Relaxed structures: K(110) on CeO2(111) (fluorite structure)

The metal film is strained to fit the substrate, and the learned potential PET-MAD placed it. DFT then relaxed the substrate's upper half and the film's two nearest planes, with the rest of the film rigid.

The strained film alone (24 K atoms), relaxed in r2SCAN+rVV10:
24
Lattice="7.6665 6.6394 0 -5.7499 9.959 0 0 0 32.5664" pbc="T T F"
K 0.501 0.581 15.584
K 0.152 5.078 15.608
K 3.722 8.186 15.586
K -0.877 9.393 15.581
K 3.371 12.686 15.614
K -1 13.836 15.594
K -1.818 3.219 19.375
K 1.37 10.944 19.399
K -3.09 12.091 19.401
K 2.059 6.526 19.53
K -2.423 7.647 19.512
K 0.786 15.383 19.503
K 0.175 4.829 23.307
K 4.008 8.148 23.307
K -0.464 9.255 23.307
K -4.937 10.361 23.307
K 3.369 12.574 23.307
K -1.103 13.681 23.307
K -1.742 3.169 27.056
K 2.091 6.488 27.056
K -2.381 7.595 27.056
K 1.452 10.915 27.056
K -3.02 12.021 27.056
K 0.813 15.341 27.056

The substrate's slab alone (27 Ce and 54 O atoms), relaxed in r2SCAN+rVV10:
81
Lattice="7.6665 6.6394 0 -5.7499 9.959 0 0 0 32.5664" pbc="T T F"
O -0.001 2.213 5.5
O -1.918 5.532 5.5
O 1.915 5.532 5.5
O 5.748 5.532 5.5
O -3.835 8.852 5.5
O -0.001 8.852 5.5
O 3.832 8.852 5.5
O -1.918 12.172 5.5
O 1.915 12.172 5.5
Ce -0.002 4.426 6.263
Ce 3.832 4.426 6.263
Ce -1.918 7.746 6.263
Ce 1.915 7.746 6.263
Ce 5.748 7.746 6.263
Ce -3.835 11.066 6.263
Ce -0.002 11.066 6.263
Ce 3.832 11.066 6.263
Ce 1.915 14.385 6.263
O 1.915 3.319 7.05
O -0.001 6.639 7.05
O 3.832 6.639 7.05
O 7.665 6.639 7.05
O -1.918 9.959 7.05
O 1.915 9.959 7.05
O 5.749 9.959 7.05
O -0.001 13.278 7.05
O 3.832 13.278 7.05
O -0.001 4.426 8.576
O 3.832 4.426 8.576
O -1.918 7.745 8.576
O 1.915 7.745 8.576
O 5.749 7.745 8.576
O -3.835 11.065 8.576
O -0.001 11.065 8.576
O 3.832 11.065 8.576
O 1.915 14.385 8.576
Ce 0 0 9.373
Ce -1.917 3.32 9.373
Ce 1.917 3.32 9.373
Ce -3.833 6.639 9.373
Ce 0 6.639 9.373
Ce 3.833 6.639 9.373
Ce -1.917 9.959 9.373
Ce 1.917 9.959 9.373
Ce 0 13.279 9.373
O -0.001 2.212 10.169
O -1.918 5.532 10.169
O 1.915 5.532 10.169
O 5.749 5.532 10.169
O -3.834 8.852 10.169
O -0.001 8.852 10.169
O 3.832 8.852 10.169
O -1.918 12.171 10.169
O 1.915 12.171 10.169
O 1.915 3.319 11.693
O -0.001 6.639 11.693
O 3.832 6.639 11.693
O 7.665 6.639 11.693
O -1.918 9.958 11.693
O 1.915 9.958 11.693
O 5.748 9.958 11.693
O -0.001 13.278 11.693
O 3.832 13.278 11.693
Ce -0.002 2.213 12.481
Ce -1.919 5.532 12.481
Ce 1.915 5.532 12.481
Ce 5.748 5.532 12.481
Ce -3.835 8.852 12.481
Ce -0.002 8.852 12.481
Ce 3.831 8.852 12.481
Ce -1.919 12.172 12.481
Ce 1.915 12.172 12.481
O -0.001 4.426 13.244
O 3.832 4.426 13.244
O -1.918 7.745 13.244
O 1.915 7.745 13.244
O 5.748 7.745 13.244
O -3.835 11.065 13.244
O -0.001 11.065 13.244
O 3.832 11.065 13.244
O 1.915 14.384 13.244

The strained film alone (24 K atoms), relaxed in r2SCAN+rVV10:
24
Lattice="7.6665 6.6394 0 -5.7499 9.959 0 0 0 32.5664" pbc="T T F"
K 0.496 0.466 15.37
K 4.329 3.786 15.37
K -0.143 4.892 15.37
K 3.69 8.212 15.37
K -0.782 9.318 15.37
K 3.051 12.638 15.37
K 2.399 2.133 19.237
K 6.232 5.453 19.237
K 1.76 6.559 19.237
K -2.712 7.666 19.237
K 5.594 9.879 19.237
K 1.121 10.985 19.237
K 0.489 0.465 22.989
K 4.322 3.784 22.989
K -0.15 4.891 22.989
K 3.683 8.21 22.989
K -0.789 9.317 22.989
K 3.045 12.637 22.989
K 2.406 2.124 26.738
K 6.239 5.444 26.738
K 1.767 6.551 26.738
K -2.705 7.657 26.738
K 5.6 9.87 26.738
K 1.128 10.977 26.738
